Relaxed point defects in ZnGaON (Pca21)

Each is one defect in a periodic cell, named by the atoms that it adds and removes. Nearby atoms may have rearranged, and its site needn't be the most stable one. Unless it was free, the lattice is the bulk crystal's, which may come from another functional.

One O vacancy (Ga16N16O15Zn16, charge +2), relaxed in r2SCAN+rVV10:
63
Lattice="-5.5465 -6.3925 5.193 5.5465 -6.3925 5.193 -5.5465 6.3925 5.193" pbc="T T T"
Zn -0.618 -1.108 2.715
N -0.495 -3.951 4.514
N -3.272 -2.441 4.517
O -3.158 -5.564 4.61
O 2.362 -5.551 4.629
O -0.416 -0.832 4.625
O -3.187 0.835 4.624
Zn -5.072 -5.554 4.811
Zn 0.443 -5.538 5.2
Ga 3.245 -3.954 5.188
Ga -2.281 -3.944 5.183
Ga 0.498 -2.457 5.2
Ga -5.055 -2.438 5.187
Zn -2.361 -0.85 5.221
Zn -5.109 0.855 5.18
Ga -2.317 2.431 5.212
Ga -5.056 3.941 5.192
N -2.285 -3.953 7.102
N 3.246 -3.964 7.108
N -5.042 -2.421 7.106
N 0.488 -2.425 7.106
N -2.285 2.433 7.116
N -5.038 3.969 7.11
O -2.355 -7.253 7.208
O 3.16 -7.225 7.217
O 0.394 -5.544 7.219
O -2.38 -0.851 7.225
O -5.121 0.85 7.2
Ga 2.267 -8.86 7.798
Ga -3.255 -8.846 7.803
Zn -0.407 -7.253 7.8
Zn 2.299 -5.539 7.815
Ga -0.471 -3.928 7.792
Ga -3.258 -2.45 7.808
Zn -0.475 -0.859 7.763
Zn -5.978 -0.798 7.8
Zn -3.214 0.848 7.807
Ga -6.021 2.419 7.794
Zn -2.877 -5.567 7.915
Ga -6.187 -3.662 7.882
N -0.507 -10.337 9.717
N -3.27 -8.83 9.711
N -6.049 -3.958 9.718
N -0.502 -3.95 9.704
N -8.819 -2.445 9.709
N -3.271 -2.438 9.712
O -0.411 -7.238 9.813
O -3.178 -5.555 9.833
O -5.947 -0.846 9.81
O -0.413 -0.847 9.82
Zn -2.316 -7.271 10.412
Zn -5.098 -5.542 10.402
Ga -2.276 -3.922 10.404
Ga -5.043 -2.431 10.4
Zn -7.859 -0.874 10.378
Zn -2.343 -0.846 10.382
N -2.261 -3.946 12.309
N -5.05 -2.444 12.304
O -2.35 -7.249 12.418
O -5.137 -5.545 12.433
Zn -3.182 -5.546 12.939
Ga -3.295 -8.818 12.994
Ga -6.053 -3.928 12.969

One O vacancy (Ga16N16O15Zn16, charge +1, atomic moments summing to 0.5 μB), relaxed in r2SCAN+rVV10:
63
Lattice="-5.5465 -6.3925 5.193 5.5465 -6.3925 5.193 -5.5465 6.3925 5.193" pbc="T T T"
Zn -0.454 -0.857 2.613
N -0.503 -3.954 4.515
N -3.273 -2.436 4.515
O -3.178 -5.558 4.626
O 2.365 -5.553 4.622
O -0.404 -0.835 4.606
O -3.186 0.838 4.624
Zn -5.085 -5.551 5.077
Zn 0.442 -5.54 5.189
Ga 3.251 -3.952 5.193
Ga -2.288 -3.941 5.191
Ga 0.488 -2.453 5.193
Ga -5.056 -2.438 5.193
Zn -2.333 -0.852 5.197
Zn -5.106 0.853 5.2
Ga -2.297 2.435 5.2
Ga -5.054 3.938 5.192
N -2.301 -3.967 7.111
N 3.268 -3.97 7.11
N -5.047 -2.436 7.112
N 0.491 -2.45 7.109
N -2.271 2.436 7.114
N -5.043 3.983 7.111
O -2.375 -7.229 7.218
O 3.202 -7.222 7.223
O 0.4 -5.553 7.213
O -2.365 -0.845 7.215
O -5.137 0.852 7.22
Ga -3.254 -8.843 7.796
Ga 2.291 -8.838 7.794
Zn -0.442 -7.246 7.799
Zn -3.175 -5.554 7.821
Zn 2.309 -5.544 7.801
Ga -0.494 -3.955 7.793
Ga -6.069 -3.879 7.816
Ga -3.258 -2.44 7.798
Zn -0.45 -0.864 7.782
Zn -5.995 -0.836 7.796
Zn -3.216 0.852 7.796
Ga -6.035 2.455 7.794
N -0.498 -10.35 9.725
N -3.271 -8.834 9.71
N -6.042 -3.963 9.714
N -0.501 -3.956 9.708
N -8.815 -2.444 9.708
N -3.268 -2.434 9.71
O -0.413 -7.236 9.818
O -3.188 -5.552 9.81
O -5.953 -0.848 9.813
O -0.402 -0.841 9.823
Zn -2.33 -7.254 10.395
Zn -5.101 -5.544 10.411
Ga -2.284 -3.94 10.39
Ga -5.049 -2.441 10.394
Zn -7.866 -0.867 10.386
Zn -2.333 -0.851 10.392
N -2.272 -3.951 12.303
N -5.046 -2.434 12.309
O -2.366 -7.243 12.412
O -5.135 -5.554 12.426
Ga -3.27 -8.838 12.989
Zn -3.201 -5.541 12.97
Ga -6.031 -3.943 12.985

One N vacancy (Ga16N15O16Zn16, charge +3), relaxed in r2SCAN+rVV10:
63
Lattice="-5.5465 -6.3925 5.193 5.5465 -6.3925 5.193 -5.5465 6.3925 5.193" pbc="T T T"
Zn -0.423 -0.9 2.61
N -0.5 -3.958 4.51
N -3.245 -2.417 4.533
O -3.178 -5.543 4.613
O 2.368 -5.547 4.634
O -0.408 -0.835 4.615
O -3.176 0.86 4.611
Ga -5.075 -2.435 4.755
Zn -5.086 -5.563 5.179
Zn 0.463 -5.513 5.204
Ga -2.279 -3.955 5.181
Ga 3.238 -3.933 5.181
Ga 0.482 -2.445 5.193
Zn -2.311 -0.813 5.184
Zn -5.086 0.877 5.19
Ga -2.325 2.468 5.222
Ga -5.069 3.948 5.184
N -2.288 -3.962 7.101
N 3.26 -3.942 7.099
N 0.494 -2.443 7.107
N -2.28 2.438 7.122
N -5.03 3.952 7.093
O -2.375 -7.224 7.228
O 3.203 -7.217 7.236
O 0.403 -5.559 7.208
O -5.124 -5.549 7.21
O -2.366 -0.822 7.21
O -5.119 0.827 7.212
Zn -0.48 -7.223 7.742
Ga -3.261 -8.834 7.799
Ga 2.335 -8.829 7.765
Zn 2.283 -5.558 7.796
Zn -3.208 -5.544 7.824
Ga -0.448 -3.963 7.793
Zn -0.388 -0.842 7.8
Zn -3.212 0.87 7.824
Ga -6.012 2.479 7.791
Ga -6.238 -4.282 7.939
Ga -2.885 -2.424 7.937
Zn -6.24 -0.494 7.979
N -0.511 -10.376 9.715
N -3.279 -8.828 9.708
N -6.043 -3.955 9.746
N -0.51 -3.955 9.7
N -8.824 -2.427 9.707
N -3.278 -2.421 9.742
O -0.416 -7.22 9.85
O -3.188 -5.542 9.82
O -5.959 -0.848 9.84
O -0.42 -0.84 9.807
Zn -2.36 -7.246 10.368
Zn -5.082 -5.566 10.414
Ga -2.275 -3.976 10.411
Ga -5.066 -2.438 10.414
Zn -7.923 -0.85 10.426
Zn -2.312 -0.816 10.429
N -2.257 -3.957 12.314
N -5.037 -2.437 12.347
O -2.38 -7.241 12.391
O -5.135 -5.549 12.41
Ga -6.05 -3.977 12.949
Ga -3.278 -8.831 12.999
Zn -3.245 -5.51 12.986

One N vacancy (Ga16N15O16Zn16, charge +1), relaxed in r2SCAN+rVV10:
63
Lattice="-5.5465 -6.3925 5.193 5.5465 -6.3925 5.193 -5.5465 6.3925 5.193" pbc="T T T"
Zn -0.444 -0.85 2.596
N -0.506 -3.956 4.518
O -3.176 -5.552 4.612
O 2.364 -5.543 4.631
N -3.276 -2.427 4.551
O -0.41 -0.829 4.617
O -3.178 0.86 4.616
Zn -5.091 -5.553 5.184
Zn 0.435 -5.547 5.182
Ga -2.288 -3.952 5.194
Ga 3.244 -3.935 5.194
Ga -5.058 -2.435 5.215
Ga 0.479 -2.442 5.19
Zn -2.319 -0.828 5.189
Zn -5.095 0.882 5.192
Ga -2.293 2.463 5.204
Ga -5.067 3.951 5.2
N -2.323 -3.937 7.111
N 3.274 -3.93 7.112
N 0.488 -2.424 7.109
N -2.259 2.443 7.122
N -5.049 3.95 7.117
O -2.353 -7.227 7.213
O 3.177 -7.226 7.229
O -5.135 -5.515 7.218
O 0.39 -5.529 7.214
O -2.399 -0.842 7.215
O -5.136 0.796 7.217
Zn -5.915 -0.947 7.742
Ga -3.257 -8.832 7.791
Ga 2.286 -8.833 7.81
Zn -0.441 -7.228 7.814
Zn -3.21 -5.549 7.811
Zn 2.32 -5.528 7.789
Ga -6.063 -3.969 7.816
Ga -0.509 -3.924 7.793
Ga -3.285 -2.428 7.79
Zn -0.458 -0.844 7.797
Zn -3.215 0.872 7.802
Ga -6.034 2.431 7.794
N -3.279 -8.822 9.707
N -6.039 -3.941 9.712
N -0.514 -3.944 9.707
N -8.826 -2.428 9.714
N -3.295 -2.43 9.696
N -0.494 -10.335 9.754
O -3.185 -5.549 9.827
O -5.938 -0.861 9.751
O -0.423 -0.838 9.818
O -0.4 -7.235 9.867
Zn -2.343 -7.245 10.393
Zn -5.103 -5.536 10.407
Ga -2.296 -3.94 10.392
Ga -5.064 -2.438 10.417
Zn -2.339 -0.85 10.396
Zn -7.862 -0.85 10.376
N -2.278 -3.95 12.309
N -5.047 -2.42 12.324
O -2.295 -7.27 12.418
O -5.128 -5.543 12.432
Ga -3.276 -8.827 12.995
Zn -3.186 -5.562 12.973
Ga -6.019 -3.932 13.01

One N vacancy (Ga16N15O16Zn16, charge -1), loosely relaxed in r2SCAN+rVV10:
63
Lattice="-5.5465 -6.3925 5.193 5.5465 -6.3925 5.193 -5.5465 6.3925 5.193" pbc="T T T"
Zn -0.46 -0.87 2.643
N -0.526 -3.943 4.524
O -3.183 -5.552 4.624
N -3.341 -2.427 4.564
O -3.18 0.845 4.633
O 2.4 -5.517 4.654
O -0.436 -0.855 4.671
Zn 0.439 -5.563 5.098
Zn -5.104 -5.488 5.206
Ga -2.323 -3.932 5.208
Ga 3.304 -3.906 5.239
Ga 0.485 -2.459 5.217
Zn -5.111 0.876 5.191
Ga -2.294 2.442 5.233
Ga -5.063 3.974 5.212
Ga -5.175 -2.186 5.267
Zn -2.371 -0.868 5.252
O -2.383 -7.27 7.13
O 0.481 -5.485 7.135
N -2.264 -4.001 7.118
N 0.52 -2.431 7.133
N -5.058 3.951 7.13
O -5.124 -5.62 7.222
O -5.126 0.868 7.228
N -2.278 2.414 7.155
O 3.173 -7.228 7.258
O -2.477 -0.966 7.277
Zn -5.871 -1.01 7.443
Zn -0.441 -7.178 7.642
Ga -3.263 -8.85 7.801
Ga 2.254 -8.826 7.835
Zn -3.203 -5.595 7.793
Zn 2.396 -5.488 7.798
Ga -0.479 -3.94 7.794
Zn -0.514 -0.888 7.813
Zn -3.208 0.808 7.813
Ga -6.052 2.444 7.804
Ga -5.816 -3.917 7.872
Ga -3.445 -2.638 7.86
O -0.508 -7.044 9.568
O -5.91 -0.888 9.632
N -3.276 -8.822 9.725
N -0.504 -3.918 9.715
N -8.825 -2.451 9.722
N -0.46 -10.253 9.761
O -3.209 -5.536 9.83
N -6.054 -3.985 9.791
N -3.257 -2.427 9.768
O -0.409 -0.808 9.832
Zn -7.828 -0.855 10.288
Zn -2.315 -7.225 10.38
Ga -2.286 -3.942 10.415
Ga -5.058 -2.459 10.39
Zn -2.329 -0.842 10.417
Zn -5.111 -5.561 10.456
N -2.299 -3.948 12.333
N -5.058 -2.422 12.297
N -2.125 -10.297 12.357
O -2.365 -7.227 12.42
O -5.175 -5.564 12.479
Ga -3.222 -8.84 13
Zn -3.226 -5.55 12.996
Ga -6.031 -3.91 13.033

One N vacancy (Ga16N15O16Zn16, charge +2, atomic moments summing to 0.6 μB), relaxed in r2SCAN+rVV10:
63
Lattice="-5.5465 -6.3925 5.193 5.5465 -6.3925 5.193 -5.5465 6.3925 5.193" pbc="T T T"
Zn -0.437 -0.873 2.604
N -0.5 -3.959 4.512
N -3.252 -2.424 4.541
O -3.178 -5.55 4.611
O 2.364 -5.546 4.631
O -0.407 -0.833 4.616
O -3.176 0.859 4.613
Ga -5.061 -2.446 4.996
Zn -5.088 -5.568 5.185
Zn 0.451 -5.526 5.205
Ga -2.278 -3.961 5.186
Ga 3.238 -3.938 5.188
Ga 0.48 -2.444 5.191
Zn -2.311 -0.819 5.187
Zn -5.088 0.88 5.187
Ga -2.305 2.464 5.207
Ga -5.068 3.95 5.194
N -2.302 -3.96 7.102
N 3.274 -3.932 7.106
N 0.491 -2.432 7.107
N -2.266 2.438 7.119
N -5.038 3.954 7.107
O -2.359 -7.23 7.224
O 3.189 -7.221 7.227
O -5.126 -5.541 7.214
O 0.401 -5.537 7.22
O -2.389 -0.84 7.211
O -5.123 0.824 7.21
Ga -3.257 -8.837 7.795
Ga 2.308 -8.827 7.784
Zn -0.455 -7.221 7.781
Zn -3.207 -5.553 7.817
Zn 2.313 -5.54 7.794
Ga -0.484 -3.935 7.797
Ga -3.133 -2.44 7.842
Zn -0.436 -0.848 7.799
Zn -3.207 0.868 7.811
Ga -6.025 2.461 7.791
Ga -6.117 -4.093 7.861
Zn -6.088 -0.7 7.875
N -0.504 -10.364 9.735
N -3.279 -8.828 9.707
N -0.51 -3.95 9.706
N -6.037 -3.945 9.73
N -8.825 -2.428 9.71
N -3.29 -2.427 9.717
O -3.185 -5.545 9.824
O -5.95 -0.853 9.81
O -0.423 -0.843 9.811
O -0.405 -7.233 9.863
Zn -2.353 -7.247 10.375
Zn -5.093 -5.552 10.407
Ga -2.284 -3.956 10.397
Ga -5.064 -2.439 10.424
Zn -7.897 -0.851 10.41
Zn -2.327 -0.837 10.405
N -2.27 -3.951 12.31
N -5.043 -2.426 12.338
O -2.345 -7.249 12.401
O -5.14 -5.548 12.42
Ga -3.278 -8.829 12.995
Zn -3.226 -5.531 12.98
Ga -6.033 -3.951 12.98

One Zn vacancy (Ga16N16O16Zn15, charge -2), relaxed in r2SCAN+rVV10:
63
Lattice="-5.5465 -6.3925 5.193 5.5465 -6.3925 5.193 -5.5465 6.3925 5.193" pbc="T T T"
Zn -0.429 -0.838 2.544
N -0.491 -3.93 4.518
N -3.272 -2.436 4.515
O -3.022 -5.551 4.555
O 2.333 -5.549 4.628
O -0.426 -0.847 4.62
O -3.179 0.84 4.617
Zn 0.416 -5.533 5.189
Ga -2.304 -3.971 5.182
Ga 3.292 -3.954 5.184
Ga -5.07 -2.521 5.188
Ga 0.481 -2.43 5.201
Zn -2.329 -0.863 5.2
Zn -5.096 0.848 5.208
Ga -2.291 2.457 5.196
Ga -5.081 3.98 5.182
N 3.264 -3.953 7.109
N -2.265 -3.947 7.108
N -5.048 -2.437 7.111
N 0.496 -2.425 7.115
N -2.282 2.427 7.105
N -5.046 3.938 7.107
O -2.351 -7.25 7.223
O 3.165 -7.241 7.218
O 0.403 -5.549 7.218
O -2.367 -0.841 7.215
O -5.143 0.837 7.232
O -5.133 -5.559 7.423
Zn -3.245 -5.538 7.73
Ga -3.261 -8.85 7.797
Ga 2.283 -8.849 7.793
Zn -0.438 -7.26 7.808
Zn 2.334 -5.54 7.782
Ga -6.022 -3.977 7.767
Ga -0.487 -3.932 7.797
Ga -3.262 -2.449 7.79
Zn -6.005 -0.867 7.796
Zn -3.213 0.849 7.808
Ga -6.044 2.451 7.798
Zn -0.414 -0.814 7.855
N -0.538 -10.303 9.679
N -3.288 -8.825 9.711
N -0.49 -3.976 9.711
N -6.066 -3.93 9.705
N -8.828 -2.443 9.704
N -3.282 -2.442 9.707
O -0.387 -7.228 9.823
O -3.159 -5.551 9.805
O -0.472 -0.929 9.783
O -5.952 -0.848 9.816
Zn -5.103 -5.531 10.325
Zn -2.314 -7.252 10.369
Ga -2.282 -3.946 10.38
Ga -5.066 -2.45 10.389
Zn -7.927 -0.829 10.381
Zn -2.297 -0.84 10.372
O -5.14 -5.544 12.345
N -2.277 -3.959 12.294
N -5.045 -2.441 12.298
O -2.367 -7.238 12.391
Ga -3.26 -8.838 12.981
Zn -3.256 -5.536 13.025
Ga -6.03 -3.962 13.016

One Zn vacancy (Ga16N16O16Zn15, charge -1, atomic moments summing to 0.7 μB), loosely relaxed in r2SCAN+rVV10:
63
Lattice="-5.5465 -6.3925 5.193 5.5465 -6.3925 5.193 -5.5465 6.3925 5.193" pbc="T T T"
Zn -0.423 -0.825 2.531
N -0.476 -3.939 4.513
N -3.257 -2.441 4.514
O 2.339 -5.569 4.629
O -3.071 -5.528 4.565
O -0.401 -0.857 4.612
O -3.181 0.834 4.633
Zn 0.41 -5.548 5.196
Ga -2.284 -3.974 5.186
Ga 3.212 -3.991 5.236
Ga -5.014 -2.438 5.225
Ga 0.495 -2.441 5.195
Zn -2.304 -0.862 5.196
Zn -5.102 0.852 5.206
Ga -2.304 2.457 5.197
Ga -5.087 3.994 5.178
N 3.268 -3.966 7.131
N -2.257 -3.947 7.107
N -5.048 -2.441 7.124
N 0.508 -2.435 7.105
N -2.287 2.422 7.116
N -5.047 3.944 7.104
O -2.359 -7.247 7.221
O 3.169 -7.244 7.221
O 0.409 -5.554 7.222
O -2.366 -0.847 7.21
O -5.144 0.832 7.227
O -5.143 -5.538 7.381
Zn -3.252 -5.531 7.716
Ga 2.296 -8.852 7.791
Ga -3.266 -8.843 7.784
Zn -0.451 -7.249 7.791
Zn 2.33 -5.557 7.807
Ga -6.023 -3.971 7.802
Ga -0.481 -3.937 7.797
Ga -3.251 -2.454 7.798
Zn -6.004 -0.861 7.808
Zn -0.421 -0.843 7.842
Zn -3.222 0.833 7.799
Ga -6.039 2.451 7.792
N -0.6 -10.192 9.635
N -3.245 -8.843 9.706
N -0.489 -3.969 9.711
N -6.068 -3.937 9.731
N -8.83 -2.438 9.71
N -3.291 -2.449 9.712
O -0.394 -7.249 9.818
O -3.16 -5.555 9.796
O -5.966 -0.85 9.823
O -0.47 -0.894 9.78
Zn -5.092 -5.542 10.318
Zn -2.326 -7.238 10.379
Ga -2.282 -3.951 10.378
Ga -5.071 -2.444 10.393
Zn -2.298 -0.868 10.381
Zn -7.945 -0.812 10.376
N -2.274 -3.963 12.292
N -5.044 -2.442 12.314
O -2.361 -7.246 12.393
O -5.133 -5.559 12.362
Ga -6.021 -3.985 12.912
Ga -3.261 -8.837 12.991
Zn -3.23 -5.544 13.022

One Ga vacancy (Ga15N16O16Zn16, charge -3), relaxed in r2SCAN+rVV10:
63
Lattice="-5.5465 -6.3925 5.193 5.5465 -6.3925 5.193 -5.5465 6.3925 5.193" pbc="T T T"
Zn -0.477 -0.848 2.627
N -0.49 -3.98 4.536
N -3.172 -2.429 4.468
O -3.157 -5.565 4.632
O 2.302 -5.571 4.637
O -0.402 -0.833 4.638
O -3.178 0.867 4.623
Zn 0.416 -5.565 5.219
Zn -5.075 -5.459 5.221
Ga -2.323 -3.892 5.19
Ga 3.291 -3.948 5.186
Ga 0.462 -2.451 5.203
Zn -2.416 -0.877 5.211
Zn -5.108 0.829 5.203
Ga -2.276 2.456 5.193
Ga -5.052 3.952 5.212
N -2.255 -3.965 7.118
N 3.262 -3.96 7.114
N 0.497 -2.437 7.122
N -2.287 2.45 7.096
N -5.058 3.963 7.131
O -2.372 -7.248 7.214
O 3.181 -7.219 7.181
O -5.127 -5.57 7.244
O 0.416 -5.557 7.226
N -5.035 -2.433 7.198
O -2.338 -0.825 7.241
O -5.125 0.872 7.234
Ga -6.006 -3.899 7.745
Zn -5.963 -0.876 7.7
Ga -3.263 -8.841 7.805
Ga 2.276 -8.845 7.83
Zn -3.199 -5.543 7.808
Zn 2.332 -5.545 7.795
Ga -0.48 -3.959 7.805
Ga -3.291 -2.451 7.762
Zn -0.427 -0.831 7.817
Zn -3.2 0.865 7.823
Ga -6.045 2.45 7.818
Zn -0.396 -7.318 7.893
N -0.598 -10.524 9.644
N -3.302 -8.838 9.719
O -0.555 -7.017 9.747
N -6.057 -3.966 9.697
N -0.479 -3.927 9.718
N -8.818 -2.432 9.708
N -3.233 -2.435 9.712
O -3.208 -5.531 9.819
O -5.97 -0.846 9.811
O -0.373 -0.849 9.831
Ga -5.046 -2.451 10.339
Zn -2.304 -7.276 10.382
Zn -5.113 -5.529 10.382
Ga -2.271 -3.949 10.387
Zn -7.859 -0.858 10.4
Zn -2.305 -0.834 10.363
N -2.265 -3.97 12.293
N -5.039 -2.454 12.261
O -2.387 -7.23 12.422
O -5.113 -5.558 12.382
Ga -3.254 -8.844 12.984
Zn -3.217 -5.529 13.002
Ga -6.028 -3.938 13.023

One Ga vacancy (Ga15N16O16Zn16, charge -2, atomic moments summing to 0.7 μB), loosely relaxed in r2SCAN+rVV10:
63
Lattice="-5.5465 -6.3925 5.193 5.5465 -6.3925 5.193 -5.5465 6.3925 5.193" pbc="T T T"
Zn -0.467 -0.844 2.618
N -0.517 -3.955 4.533
N -3.12 -2.459 4.472
O -3.171 -5.581 4.628
O 2.319 -5.542 4.641
O -0.445 -0.851 4.638
O -3.182 0.855 4.615
Zn 0.417 -5.554 5.21
Zn -5.087 -5.48 5.219
Ga -2.316 -3.98 5.24
Ga 3.311 -3.925 5.179
Ga 0.473 -2.447 5.21
Zn -2.414 -0.851 5.237
Zn -5.115 0.834 5.204
Ga -2.281 2.453 5.183
Ga -5.056 3.955 5.213
N -2.255 -3.968 7.145
N 3.276 -3.952 7.104
N 0.499 -2.436 7.126
N -2.291 2.444 7.089
N -5.058 3.966 7.132
O -2.374 -7.245 7.206
O 3.168 -7.233 7.221
O -5.128 -5.567 7.239
O 0.415 -5.551 7.217
N -5.002 -2.429 7.181
O -2.34 -0.832 7.244
O -5.125 0.873 7.238
Ga -5.994 -3.898 7.732
Zn -5.958 -0.876 7.683
Ga -3.261 -8.84 7.798
Ga 2.239 -8.848 7.785
Zn -3.203 -5.553 7.82
Zn 2.33 -5.528 7.785
Ga -0.472 -3.956 7.818
Ga -3.272 -2.451 7.799
Zn -0.424 -0.833 7.822
Zn -3.203 0.863 7.822
Ga -6.039 2.451 7.807
Zn -0.417 -7.294 7.889
N -0.557 -10.497 9.632
N -3.298 -8.83 9.713
N -6.056 -3.958 9.684
N -0.488 -3.928 9.728
N -8.825 -2.437 9.705
N -3.233 -2.426 9.737
O -0.522 -7.049 9.76
O -3.212 -5.532 9.83
O -5.964 -0.836 9.791
O -0.387 -0.845 9.837
Ga -5.053 -2.443 10.333
Zn -2.29 -7.269 10.376
Zn -5.127 -5.537 10.368
Ga -2.277 -3.948 10.4
Zn -7.854 -0.873 10.391
Zn -2.313 -0.82 10.384
N -2.276 -3.963 12.319
N -5.065 -2.445 12.259
O -2.376 -7.231 12.417
O -5.123 -5.558 12.37
Ga -3.248 -8.841 12.981
Zn -3.226 -5.545 12.992
Ga -6.039 -3.945 12.997

One interstitial O atom (Ga16N16O17Zn16, charge -2), loosely relaxed in r2SCAN+rVV10:
65
Lattice="-5.5465 -6.3925 5.193 5.5465 -6.3925 5.193 -5.5465 6.3925 5.193" pbc="T T T"
Zn -0.385 -0.847 2.62
Ga 2.201 -2.552 2.694
N -0.49 -3.903 4.463
N -3.237 -2.515 4.531
O -0.4 -0.833 4.637
O 2.334 -5.567 4.661
O -3.117 0.827 4.7
Zn -5.078 0.838 5.12
Zn 0.355 -5.588 5.213
Zn -5.155 -5.521 5.188
Ga 3.237 -3.974 5.248
Ga -5.037 -2.46 5.155
Ga 0.449 -2.463 5.239
Zn -2.327 -0.925 5.216
Ga -2.266 2.463 5.224
Ga -5.043 3.958 5.201
Ga -2.232 -4.151 5.273
O -1.385 -5.855 6.088
N -5.029 -2.433 7.064
N -2.301 2.42 7.131
N -5.078 3.938 7.103
O -5.119 -5.534 7.213
N 3.328 -3.928 7.153
N -2.292 -3.81 7.193
N 0.492 -2.406 7.153
O -2.372 -0.788 7.236
O -5.153 0.87 7.164
O 3.229 -7.254 7.257
O 0.641 -5.453 7.431
O -2.528 -7.36 7.578
Zn -0.53 -7.099 7.594
Zn -6.019 -0.846 7.647
Zn -3.121 -5.525 7.721
Ga 2.271 -8.846 7.816
Ga -0.477 -3.961 7.798
Ga -5.979 -3.915 7.803
Ga -3.282 -2.369 7.824
Zn -0.459 -0.826 7.81
Zn -3.269 0.857 7.825
Ga -6.079 2.453 7.774
Zn 2.483 -5.532 7.883
O -5.812 -0.961 9.568
N -0.549 -10.332 9.704
N -6.029 -3.967 9.719
N -0.475 -3.941 9.727
N -8.789 -2.405 9.721
N -3.251 -2.43 9.734
O -8.905 0.86 9.66
N -3.322 -8.905 9.797
O -0.382 -7.244 9.779
O -3.171 -5.532 9.815
O -0.437 -0.846 9.83
Zn -2.321 -7.275 10.236
Zn -5.078 -5.542 10.376
Ga -2.266 -3.939 10.369
Ga -5.04 -2.449 10.377
Zn -2.349 -0.851 10.437
Zn -7.85 -0.818 10.368
O -2.398 -7.228 12.321
N -2.308 -3.949 12.275
N -5.073 -2.384 12.302
O -5.198 -5.518 12.385
Zn -3.257 -5.538 12.906
Ga -3.247 -8.819 12.978
Ga -6.062 -3.895 12.987

One interstitial O atom (Ga16N16O17Zn16, charge -1, atomic moments summing to 0.9 μB), loosely relaxed in r2SCAN+rVV10:
65
Lattice="-5.5465 -6.3925 5.193 5.5465 -6.3925 5.193 -5.5465 6.3925 5.193" pbc="T T T"
Zn -0.411 -0.853 2.617
N -0.495 -3.956 4.505
N -3.246 -2.495 4.523
O -0.41 -0.856 4.634
O 2.326 -5.552 4.652
O -3.126 0.832 4.685
Zn -5.072 0.842 5.15
Zn 0.404 -5.606 5.246
Zn -5.165 -5.526 5.191
Ga 3.236 -3.953 5.23
Ga -5.043 -2.461 5.163
Ga 0.458 -2.464 5.237
Zn -2.334 -0.911 5.219
Ga -2.268 2.462 5.217
Ga -5.054 3.952 5.207
Ga -2.286 -4.096 5.251
O -1.369 -5.89 6.042
N 3.312 -3.925 7.136
N -5.026 -2.44 7.073
N 0.491 -2.416 7.145
N -2.294 2.441 7.125
N -5.071 3.937 7.119
O 3.216 -7.247 7.244
O -5.141 -5.54 7.218
N -2.291 -3.854 7.177
O -2.368 -0.8 7.236
O -5.138 0.864 7.179
O 0.621 -5.472 7.368
O -2.478 -7.282 7.524
Zn -0.478 -7.141 7.68
Zn -6.002 -0.85 7.66
Ga 2.282 -8.844 7.806
Zn -3.198 -5.495 7.785
Ga -0.474 -3.959 7.803
Ga -5.999 -3.916 7.798
Ga -3.273 -2.385 7.821
Zn -0.455 -0.833 7.812
Zn -3.245 0.864 7.814
Ga -6.06 2.434 7.788
Ga -3.316 -8.897 7.854
Zn 2.471 -5.528 7.874
O -5.79 -0.932 9.595
N -0.546 -10.332 9.702
N -6.034 -3.963 9.713
N -0.476 -3.953 9.725
N -8.803 -2.418 9.715
N -3.246 -2.436 9.729
O -8.901 0.865 9.675
N -3.316 -8.871 9.763
O -0.386 -7.238 9.792
O -3.188 -5.528 9.836
O -0.437 -0.852 9.832
Zn -2.325 -7.254 10.28
Zn -7.866 -0.828 10.287
Zn -5.106 -5.551 10.381
Ga -2.265 -3.939 10.382
Ga -5.033 -2.459 10.379
Zn -2.351 -0.847 10.426
O -2.386 -7.226 12.346
N -2.287 -3.95 12.29
N -5.062 -2.398 12.302
O -5.194 -5.527 12.387
Zn -3.259 -5.531 12.908
Ga -3.254 -8.823 12.975
Ga -6.054 -3.907 12.985

One interstitial N atom (Ga16N17O16Zn16, charge +1, atomic moments summing to 1.5 μB), loosely relaxed in r2SCAN+rVV10:
65
Lattice="-5.5465 -6.3925 5.193 5.5465 -6.3925 5.193 -5.5465 6.3925 5.193" pbc="T T T"
Zn -0.449 -0.848 2.62
N -0.253 -3.616 4.223
O -3.328 -5.638 4.647
O 2.356 -5.549 4.645
N -3.273 -2.49 4.556
O -0.414 -0.783 4.638
O -3.155 0.803 4.665
N -0.776 -4.558 4.922
Ga -5.048 3.978 5.136
Zn -5.227 -5.575 5.238
Ga 3.246 -3.93 5.212
Ga -5.086 -2.45 5.229
Zn -2.329 -0.903 5.238
Zn -5.071 0.852 5.156
Ga -2.294 2.426 5.222
Ga 0.633 -2.215 5.251
Zn 0.603 -5.874 5.42
Ga -2.604 -4.061 5.37
N -4.998 4.041 7.04
N 3.264 -3.967 7.119
N -5.062 -2.431 7.137
N 0.491 -2.449 7.115
N -2.28 2.433 7.137
O -2.341 -7.217 7.218
O -5.156 -5.546 7.243
N -2.34 -3.971 7.23
O -2.383 -0.855 7.247
O -5.131 0.842 7.205
O 3.178 -7.261 7.26
O 0.44 -5.585 7.355
Ga -5.984 2.499 7.503
Ga 2.291 -8.87 7.825
Ga -3.235 -8.819 7.784
Zn -0.456 -7.292 7.848
Ga -0.506 -3.965 7.794
Ga -6.044 -3.94 7.812
Zn -0.465 -0.853 7.791
Zn -5.993 -0.84 7.819
Zn -3.221 0.851 7.81
Zn -3.259 -5.592 7.866
Zn 2.384 -5.548 7.862
Ga -3.297 -2.426 7.857
N -0.518 -10.347 9.735
N -3.197 -8.766 9.705
N -6.067 -3.975 9.721
N -0.505 -3.949 9.726
N -8.808 -2.463 9.703
O -0.379 -7.234 9.843
N -3.302 -2.43 9.76
O -5.971 -0.929 9.832
O -0.463 -0.857 9.791
O -3.192 -5.561 9.864
Zn -2.26 -7.203 10.441
Zn -5.105 -5.5 10.436
Ga -2.308 -3.944 10.379
Ga -5.081 -2.51 10.431
Zn -7.887 -0.877 10.399
Zn -2.334 -0.872 10.433
N -2.276 -3.975 12.308
N -5.044 -2.462 12.344
O -2.367 -7.24 12.443
O -5.139 -5.559 12.438
Ga -3.25 -8.857 12.999
Zn -3.217 -5.551 13.018
Ga -6.041 -3.963 13.02
